Relaxed structures from a DFT study of a free-standing 0.77 nm diameter [111] nanowire of Au (Fm-3m); 19 atoms per repeat

They can include metastable forms, forms that only their symmetry keeps from distorting, and reference structures, such as a clean host or a free molecule. Many lattices were held, and may come from another functional.

A wire (19 Au atoms), relaxed in PBEsol:
19
Lattice="7.1486 0 0 0 17.7 0 0 -8.85 15.3286" pbc="T F F"
Au 7.101 4.416 4.91
Au 4.895 2.907 5.038
Au 2.177 5.936 5.034
Au 4.687 5.533 5.73
Au 2.442 3.36 5.844
Au 7.094 2.038 6.293
Au 7.099 6.806 6.282
Au 4.892 7.456 7.649
Au 2.165 1.38 7.68
Au 4.673 2.2 7.662
Au 0.632 4.425 7.663
Au 2.438 6.536 7.667
Au 7.083 2.045 9.046
Au 7.09 6.813 9.033
Au 2.422 3.372 9.504
Au 4.669 5.549 9.585
Au 4.881 2.921 10.283
Au 2.162 5.951 10.303
Au 7.082 4.433 10.416

A wire (19 Au atoms), relaxed in PBEsol:
19
Lattice="7.1486 0 0 0 17.7 0 0 -8.85 15.3286" pbc="T F F"
Au 0 4.425 4.88
Au 4.923 2.889 5.004
Au 2.226 5.961 5.004
Au 2.464 3.445 5.968
Au 4.685 5.405 5.968
Au 0 2.013 6.272
Au 0 6.837 6.272
Au 2.226 1.353 7.664
Au 4.685 2.466 7.664
Au 0 4.425 7.664
Au 2.464 6.384 7.664
Au 4.923 7.497 7.664
Au 0 2.013 9.057
Au 0 6.837 9.057
Au 2.464 3.445 9.361
Au 4.685 5.405 9.361
Au 4.923 2.889 10.324
Au 2.226 5.961 10.324
Au 0 4.425 10.449

A wire (19 Au atoms), relaxed in r2SCAN:
19
Lattice="7.1486 0 0 0 17.7 0 0 -8.85 15.3286" pbc="T F F"
Au 7.112 4.414 4.864
Au 4.892 2.893 5.01
Au 2.193 5.955 5.003
Au 4.71 5.552 5.693
Au 2.425 3.337 5.813
Au 7.1 1.998 6.27
Au 7.109 6.846 6.259
Au 4.888 7.485 7.644
Au 2.174 1.34 7.685
Au 4.687 2.161 7.658
Au 0.597 4.425 7.663
Au 2.419 6.575 7.672
Au 7.085 2.006 9.069
Au 7.094 6.853 9.055
Au 2.396 3.352 9.541
Au 4.681 5.571 9.616
Au 4.871 2.907 10.306
Au 2.169 5.969 10.341
Au 7.082 4.435 10.461
